Relaxed surfaces of HgPd2Te3 (P-3m1)

Miller indices refer to the conventional cell with roughly a = 7.8 Å, c = 5.2 Å. A slab's termination, or an adsorbate's site, needn't be the most stable one. Unless it was free, the lattice is the bulk crystal's, which may come from another functional.

A (0001) slab (4 Hg, 8 Pd and 12 Te atoms), relaxed in PBEsol:
24
Lattice="7.8808 0 0 -3.9404 6.8249 0 0 0 22.9686" pbc="T T F"
Hg 3.94 2.275 7.244
Te 0 2.279 7.517
Te -1.966 5.685 7.517
Te 1.966 5.685 7.517
Pd -1.949 3.425 8.834
Pd 1.949 3.425 8.834
Pd 0 6.8 8.834
Pd 0 0 8.916
Te 2.038 1.177 10.202
Te 5.842 1.177 10.202
Te 3.94 4.471 10.202
Hg 0 4.55 10.508
Hg 3.94 2.275 12.46
Te 0 2.354 12.767
Te -1.902 5.648 12.767
Te 1.902 5.648 12.767
Pd 0 0 14.052
Pd 3.94 0.024 14.134
Pd 1.991 3.4 14.134
Pd 5.889 3.4 14.134
Te 1.974 1.14 15.452
Te 5.907 1.14 15.452
Te 3.94 4.546 15.452
Hg 0 4.55 15.724
